Relaxed surfaces of Ra3SnO (Pm-3m)

Miller indices refer to the conventional cell with roughly a = 5.6 Å. A slab's termination, or an adsorbate's site, needn't be the most stable one. Unless it was free, the lattice is the bulk crystal's, which may come from another functional.

A (110) slab (4 O, 12 Ra and 4 Sn atoms), relaxed in r2SCAN+rVV10 with the first 8 atoms held:
20
Lattice="5.6127 0 0 0 7.9375 0 0 0 31.795" pbc="T T F"
Sn 0 0 13.913
Ra 0 3.969 13.913
O 2.806 3.969 13.913
Ra 2.806 1.984 15.897
Ra 2.806 5.953 15.897
Ra 0 0 17.882
O 2.806 0 17.882
Sn 0 3.969 17.882
Ra 2.806 2.48 8.353
Ra 0 7.769 9.803
O 2.806 0.371 9.895
Sn 0 3.794 10.193
Ra 2.806 5.772 11.723
Ra 2.806 1.751 12.133
Ra 2.806 5.72 19.662
Ra 2.806 1.804 20.072
Sn 0 7.763 21.602
O 2.806 4.34 21.9
Ra 0 3.801 21.992
Ra 2.806 6.449 23.442

A (110) slab (4 O, 12 Ra and 4 Sn atoms), relaxed in r2SCAN+rVV10 with the first 10 atoms held:
20
Lattice="5.6127 0 0 0 7.9375 0 0 0 29.8106" pbc="T T F"
Sn 0 0 11.929
Ra 0 3.969 11.929
O 2.806 3.969 11.929
Ra 2.806 1.984 13.913
Ra 2.806 5.953 13.913
Ra 0 0 15.897
O 2.806 0 15.897
Sn 0 3.969 15.897
Ra 2.806 1.984 17.882
Ra 2.806 5.953 17.882
Ra 0 0 7.598
O 2.806 0 8.205
Sn 0 3.969 8.293
Ra 2.806 2.002 9.736
Ra 2.806 5.936 9.736
Ra 0 3.969 19.726
Sn 0 0 19.934
O 2.806 3.969 20.117
Ra 2.806 1.986 21.9
Ra 2.806 5.952 21.9

A (211) slab (6 O, 18 Ra and 6 Sn atoms), relaxed in r2SCAN+rVV10:
30
Lattice="7.9375 0 0 0 9.7214 0 0 0 29.6681" pbc="T T F"
Ra 6.705 0.06 8.055
Ra 3.647 2.857 9.287
Sn 7.823 3.199 9.428
O 7.848 8.092 9.428
Ra 1.966 6.584 9.691
Ra 6.063 6.336 10.334
O 3.8 4.698 11.201
Sn 4.158 9.572 11.362
Ra 0.335 9.689 11.503
Ra 5.758 3.063 12.612
Ra 1.723 3.517 12.624
Ra 3.803 6.54 13.531
Sn 7.86 6.479 13.673
O 7.892 1.655 13.832
Ra 6.107 9.513 14.782
Ra 2.138 0.209 14.886
O 3.923 8.066 15.836
Sn 3.891 3.242 15.995
Ra 7.772 3.182 16.137
Ra 5.692 6.205 17.044
Ra 1.789 6.658 17.057
Ra 4.303 0.032 18.165
Sn 0.189 0.15 18.306
O 7.769 5.023 18.467
Ra 2.094 3.386 19.334
Ra 5.935 3.138 19.977
O 3.879 1.63 20.24
Sn 3.855 6.523 20.24
Ra 7.616 6.864 20.381
Ra 2.737 9.662 21.613

A (100) slab (3 O, 9 Ra and 3 Sn atoms), relaxed in r2SCAN+rVV10 with the first 5 atoms held:
15
Lattice="5.6127 0 0 0 5.6127 0 0 0 29.9516" pbc="T T F"
Sn 0 0 13.573
Ra 2.806 2.806 13.573
Ra 2.806 0 16.379
Ra 0 2.806 16.379
O 2.806 2.806 16.379
Ra 2.806 2.806 7.803
Sn 0 0 8.369
O 2.806 2.806 10.636
Ra 2.806 0 10.731
Ra 0 2.806 10.731
Ra 2.806 2.806 19.214
Sn 0 0 19.364
O 2.806 2.806 21.838
Ra 2.806 0 22.096
Ra 0 2.806 22.096

A (221) slab (12 O, 36 Ra and 12 Sn atoms), relaxed in r2SCAN+rVV10 with the first 26 atoms held:
60
Lattice="12.5503 0 0 -5.0201 15.0603 0 0 0 27.1453" pbc="T T F"
Ra 6.275 0 11.702
O -1.255 3.765 11.702
Ra 5.02 3.765 11.702
Ra 3.765 7.53 11.702
O -3.765 11.295 11.702
Ra 2.51 11.295 11.702
Sn 2.51 0.837 12.637
Ra 1.255 4.602 12.637
Sn 0 8.367 12.637
Ra -1.255 12.132 12.637
Ra 11.295 1.673 13.573
O 3.765 5.438 13.573
Ra 10.04 5.438 13.573
Ra 8.785 9.204 13.573
O 1.255 12.969 13.573
Ra 7.53 12.969 13.573
Sn 7.53 2.51 14.508
Ra 6.275 6.275 14.508
Sn 5.02 10.04 14.508
Ra 3.765 13.805 14.508
Ra 3.765 3.347 15.444
Ra 2.51 7.112 15.444
O 8.785 7.112 15.444
Ra 1.255 10.877 15.444
Ra 0 14.642 15.444
O 6.275 14.642 15.444
Ra 3.548 12.589 8.231
Ra 4.335 1.103 8.296
Ra 6.054 4.957 8.274
Ra 1.928 8.904 8.432
O 1.965 0.611 8.528
Sn 2.507 5.258 9.192
Sn 0.046 12.442 9.198
Ra 0.44 2.202 9.513
O 6.268 2.736 9.646
O 3.728 10.244 9.584
Ra -3.621 13.58 9.667
Ra -1.163 5.839 10.009
Ra -2.396 9.739 9.962
Ra 8.778 2.761 10.627
Ra 6.218 10.427 10.637
Sn 7.725 6.798 10.862
Sn 5.105 14.23 10.925
Sn -0.08 4.15 16.239
Sn -2.715 11.68 16.261
Ra 1.342 0.466 16.502
Ra -1.172 7.764 16.552
Ra 7.465 8.72 17.148
Ra 6.124 12.59 17.173
Ra 9.808 1.334 17.461
O 3.423 1.807 17.53
O 0.886 9.269 17.538
Ra 8.343 4.828 17.654
Sn 4.903 6.099 17.944
Sn 2.511 13.239 17.959
O 8.085 2.631 18.624
Ra 3.135 9.324 18.704
Ra 5.912 1.571 18.879
Ra 2.291 3.745 18.902
Ra -0.413 11.219 18.885
